Relaxed structures: Pnma Ca2SiO4(010) on Immm CsS(011)

1 cell of Ca2SiO4(010) on 2 of CsS(011), with [001] along [100]; the film is strained by +3.1% and +1.2% in the plane and −1.7% along its normal. The learned potential PET-MAD placed the film on the substrate, for up to three pairs of terminations. DFT then relaxed up to 6 Å on each side of the interface, with the rest of the substrate held and the rest of the film rigid, and the same atoms of each slab alone.

The interface (24 Ca, 16 Cs, 48 O, 16 S and 12 Si atoms), relaxed in r2SCAN+rVV10:
116
Lattice="5.1318 0 0 0 11.5195 0 0 0 56" pbc="T T F"
Cs 5.128 2.55 7.493
Cs 2.562 8.31 7.493
S 2.559 0.301 7.996
S 5.125 6.061 7.996
S 2.559 1.634 9.642
S 5.125 7.394 9.642
Cs 2.559 5.11 10.145
Cs 5.125 10.87 10.145
Cs 2.566 1.47 13.14
Cs 0 7.229 13.14
S 2.566 4.945 13.659
S 0 10.705 13.659
S 0 0.525 15.283
S 2.566 6.285 15.283
Cs 0 4.001 15.803
Cs 2.566 9.761 15.803
Cs 0 0.376 18.794
Cs 2.566 6.135 18.794
S 0 3.851 19.314
S 2.566 9.611 19.314
S 0 5.191 20.938
S 2.566 10.951 20.938
Cs 2.566 2.907 21.458
Cs 0 8.667 21.458
Cs 2.857 10.569 24.27
Cs 4.941 5.133 24.489
S 0.362 8.266 25.039
S 2.394 2.907 25.116
S 0.32 9.99 26.218
Cs 4.978 1.453 26.909
S 2.49 3.963 26.958
Cs 2.914 8.795 28.039
Ca 0.098 4.537 28.602
O 3.879 6.122 29.338
O 4.553 0.389 29.41
O 3.853 3.679 30.286
O 1.533 5.183 30.399
Si 3.172 5.183 30.491
O 4.621 9.377 30.5
Si 0.009 10.951 30.578
Ca 2.955 1.372 30.67
O 1.624 11.025 30.695
Ca 0.149 7.273 30.854
O 3.829 5.759 31.892
O 4.367 0.031 31.951
Ca 0.28 3.933 32.087
Ca 2.893 9.752 32.057
O 1.818 2.195 32.511
O 1.425 7.886 32.558
Ca 0.332 0.734 33.833
Si 2.5 2.921 33.822
O 4.132 2.939 33.788
O 1.819 4.437 33.805
O 4.22 8.624 33.789
Si 0.716 8.663 33.835
O 1.368 10.177 33.828
Ca 2.887 6.516 33.889
O 1.852 2.158 35.135
O 1.389 7.917 35.135
Ca 0.337 4 35.482
Ca 2.903 9.758 35.48
O 4.416 0.084 35.827
O 3.955 5.844 35.829
Ca 2.882 1.477 37.139
O 3.917 3.583 37.139
O 1.638 5.104 37.139
Si 3.27 5.113 37.14
Ca 0.355 7.238 37.139
O 4.454 9.342 37.139
O 1.601 10.859 37.137
Si 5.101 10.872 37.139
O 4.418 0.082 38.453
O 3.954 5.841 38.454
Ca 0.337 4.001 38.798
Ca 2.903 9.76 38.797
O 1.853 2.158 39.142
O 1.389 7.917 39.14
Ca 0.317 0.763 40.455
Si 2.536 2.888 40.455
O 4.168 2.902 40.456
O 1.888 4.418 40.455
Ca 2.926 6.521 40.456
Si 0.705 8.646 40.454
O 4.205 8.655 40.454
O 1.35 10.176 40.454
O 1.852 2.158 41.767
O 1.389 7.917 41.766
Ca 0.337 4 42.114
Ca 2.903 9.758 42.112
O 4.416 0.084 42.459
O 3.955 5.844 42.46
Ca 0.34 7.197 43.735
O 4.443 9.28 43.731
Si 5.074 10.819 43.741
Ca 2.939 1.538 43.759
O 3.967 3.628 43.809
O 1.651 5.139 43.796
Si 3.282 5.125 43.793
O 1.568 10.803 43.769
O 4.33 11.509 45.029
O 3.9 5.935 45.103
Ca 2.862 9.678 45.347
O 1.837 2.235 45.615
Ca 0.407 4.069 45.609
O 1.238 7.847 45.861
Ca 0.413 0.884 46.721
O 4.279 2.703 46.783
O 1.226 10.259 46.923
Si 2.688 2.647 47.016
Ca 2.712 6.434 47.03
Si 0.628 8.724 47.123
O 4.123 8.81 47.216
O 2.132 4.197 47.277
O 2.361 1.324 47.984
O 1.438 8.223 48.442
Ca 2.697 10.169 48.502

The strained slab of Pnma Ca2SiO4(010) alone (24 Ca, 48 O and 12 Si atoms), relaxed in r2SCAN+rVV10:
84
Lattice="5.1318 0 0 0 11.5195 0 0 0 33.6" pbc="T T F"
Ca 0.141 3.616 7.081
O 4.01 5.535 7.152
O 4.915 0.881 7.616
O 4.696 9.543 8.337
O 1.565 4.943 8.376
Si 3.201 5.03 8.474
Ca 0.15 7.323 8.58
Si 0.121 11.094 8.592
O 3.808 3.495 8.66
O 1.715 11.042 8.823
Ca 2.983 1.336 8.863
O 3.811 5.901 9.738
Ca 2.976 9.677 9.992
O 4.402 11.511 9.993
Ca 0.307 4.058 10.244
O 1.337 7.821 10.499
O 1.78 2.244 10.565
Ca 0.378 0.699 11.843
O 4.144 2.953 11.827
Si 0.72 8.631 11.809
O 4.22 8.618 11.807
O 1.405 10.129 11.794
Si 2.517 2.935 11.857
O 1.876 4.471 11.867
Ca 2.912 6.554 11.87
O 1.858 2.149 13.14
O 1.395 7.908 13.14
Ca 0.343 3.992 13.487
Ca 2.909 9.75 13.485
O 4.422 0.075 13.832
O 3.961 5.836 13.834
Ca 2.888 1.469 15.144
O 3.923 3.575 15.144
O 1.644 5.096 15.144
Si 3.276 5.105 15.145
Ca 0.361 7.23 15.144
O 4.46 9.334 15.144
O 1.607 10.851 15.142
Si 5.107 10.864 15.144
O 4.424 0.074 16.458
O 3.96 5.833 16.459
Ca 0.343 3.993 16.802
Ca 2.909 9.752 16.802
O 1.859 2.15 17.146
O 1.395 7.909 17.145
Ca 0.323 0.755 18.46
Si 2.542 2.88 18.46
O 4.173 2.894 18.461
O 1.894 4.41 18.46
Ca 2.932 6.513 18.461
Si 0.711 8.637 18.459
O 4.211 8.646 18.459
O 1.356 10.168 18.459
O 1.858 2.149 19.772
O 1.395 7.908 19.771
Ca 0.343 3.992 20.118
Ca 2.909 9.75 20.117
O 4.422 0.075 20.464
O 3.961 5.836 20.465
Ca 0.346 7.189 21.739
O 4.449 9.272 21.735
Si 5.08 10.811 21.746
Ca 2.945 1.53 21.764
O 3.973 3.62 21.814
O 1.657 5.131 21.801
Si 3.288 5.117 21.798
O 1.574 10.794 21.774
O 4.336 11.501 23.034
O 3.906 5.927 23.108
Ca 2.868 9.67 23.352
O 1.843 2.227 23.619
Ca 0.413 4.061 23.614
O 1.244 7.839 23.866
Ca 0.419 0.876 24.725
O 4.285 2.695 24.788
O 1.232 10.251 24.928
Si 2.694 2.638 25.021
Ca 2.718 6.426 25.035
Si 0.634 8.716 25.128
O 4.129 8.802 25.221
O 2.138 4.189 25.282
O 2.367 1.316 25.989
O 1.444 8.215 26.447
Ca 2.703 10.161 26.507
